Triclinic Sc4Mo4B3C3 from first principles

Sc4Mo4B3C3 was built from Sc2Mo2C3 (C2/m; itself a constructed crystal) by replacing 50% of the C by B in an ordered pattern.

The geometry is from r2SCAN (our DFT code, 500 eV cutoff) under symmetry constraints. Values from the hybrid HSE06 (our DFT code) and PBEsol (our DFT code) follow a separate relaxation.

Computing times, on virtual CPUs of a shared AMD EPYC server
Method | k-points | One run
r2SCAN (our DFT code) | 7×6×7 | 85 s on 2 CPUs
r2SCAN (VASP) | 7×6×7 | not given
PBEsol (our DFT code) | 7×6×7 | 1.9 min on 1 CPU
OFR2 (VASP) | 7×6×7 | not given
r2SCAN+D3(BJ) (our DFT code) | 7×6×7 | 68 s on 2 CPUs
HSE06 (our DFT code) | 7×6×7 | 79 s on 8 CPUs
One run is the wall time to compute the 14-atom cell from scratch, at fixed geometry with those k-points, plus any analysis of its bands, orbitals and charges, which differs between methods.

The formation energy's elemental references include diamond-cubic C. HSE06 tends to make a metal's bands too wide and its moments too large, so a GGA is often nearer to measurement. The density of states is a broadened average over interpolated bands, and can be 20% or more from the value at the Fermi level itself.

The crystal is triclinic (P-1). Its primitive cell in POSCAR format:
Sc4Mo4B3C3
1.0
5.5127 1.6465 0.0436
-1.6165 3.2719 5.2604
-1.6294 -3.2701 5.2552
B C Sc Mo
3 3 4 4
Direct
0 0 0
0.5128 0.2416 0.4979
0.4872 0.7584 0.5021
0 0.5 0.5
0.5003 0.7436 0.995
0.4997 0.2564 0.005
0.7675 0.8856 0.2682
0.7815 0.3902 0.7815
0.2325 0.1144 0.7318
0.2185 0.6098 0.2185
0.2936 0.1091 0.2344
0.2885 0.5858 0.7463
0.7064 0.8909 0.7656
0.7115 0.4142 0.2537

At 0 K, PBEsol finds no imaginary vibration at the zone centre. Its r2SCAN energy of mixing from Sc2Mo2C3 and Sc2Mo2B3 in the C2/m structure is +10 meV/atom.

Property | Method and value
Formation energy (eV/atom) | r2SCAN gives −0.418, HSE06 gives −0.377, PBEsol gives −0.357
Volume per atom (Å³) | r2SCAN gives 13.57, HSE06 gives 13.40, PBEsol gives 13.18
Density of states within 0.4 eV of E_F (states/eV per atom) | r2SCAN gives 0.46, HSE06 gives 0.36, PBEsol gives 0.48

It has no band gap in r2SCAN, and the states at the Fermi level are mainly Mo d and Sc d. It has none in HSE06 either.